Relaxed crystal structures

Be2SiTe4 (I-4), relaxed in r2SCAN+rVV10:
{"group": "I-4", "cell": {"a": 5.644, "c": 11.393}, "sites": [["Si", "2a", 0, 0, 0], ["Be", "2b", 0, 0, 0.5], ["Be", "2c", 0, 0.5, 0.25], ["Te", "8g", 0.2614, 0.2479, 0.1329]]}

Mo2AsTe4 (P-3m1), relaxed in r2SCAN+rVV10:
{"group": "P-3m1", "cell": {"a": 3.547, "c": 32.943}, "sites": [["As", "2d", "1/3", "2/3", 0.0209], ["Te", "2d", "2/3", "1/3", 0.1229], ["Mo", "2d", "1/3", "2/3", 0.1774], ["Te", "2d", "2/3", "1/3", 0.2318], ["Te", "2d", "1/3", "2/3", 0.3381], ["Mo", "2d", "2/3", "1/3", 0.3925], ["Te", "2d", "1/3", "2/3", 0.4469]]}

W2AsTe4 (P-3m1), relaxed in r2SCAN+rVV10:
{"group": "P-3m1", "cell": {"a": 3.544, "c": 33.012}, "sites": [["As", "2d", "1/3", "2/3", 0.0209], ["Te", "2d", "2/3", "1/3", 0.1228], ["W", "2d", "1/3", "2/3", 0.1773], ["Te", "2d", "2/3", "1/3", 0.2318], ["Te", "2d", "1/3", "2/3", 0.338], ["W", "2d", "2/3", "1/3", 0.3925], ["Te", "2d", "1/3", "2/3", 0.4469]]}

C2Te (R-3m), relaxed in r2SCAN+rVV10:
{"group": "R-3m", "cell": {"a": 4.245, "c": 32.065}, "sites": [["C", "18f", 0.3334, 0, 0], ["Te", "6c", 0, 0, 0.111], ["Te", "3b", 0, 0, 0.5]]}

MoB2Te4 (P-6m2), relaxed in r2SCAN+rVV10:
{"group": "P-6m2", "cell": {"a": 3.545, "c": 14.686}, "sites": [["Mo", "1c", "1/3", "2/3", 0], ["Te", "2i", "2/3", "1/3", 0.1221], ["Te", "2h", "1/3", "2/3", 0.3704], ["B", "2i", "2/3", "1/3", 0.4418]]}

Al2HfTe4 (P63/mmc), relaxed in r2SCAN+rVV10:
{"group": "P6_3/mmc", "cell": {"a": 4.054, "c": 29.182}, "sites": [["Hf", "2b", 0, 0, 0.25], ["Te", "4f", "1/3", "2/3", 0.1912], ["Al", "4f", "1/3", "2/3", 0.103], ["Te", "4f", "2/3", "1/3", 0.0605]]}

Mo2AsTe4 (R-3m), relaxed in r2SCAN+rVV10:
{"group": "R-3m", "cell": {"a": 3.55, "c": 98.669}, "sites": [["As", "6c", 0, 0, 0.3264], ["Te", "6c", 0, 0, 0.0408], ["Mo", "6c", 0, 0, 0.2743], ["Te", "6c", 0, 0, 0.0772], ["Te", "6c", 0, 0, 0.2207], ["Mo", "6c", 0, 0, 0.1308], ["Te", "6c", 0, 0, 0.1844]]}
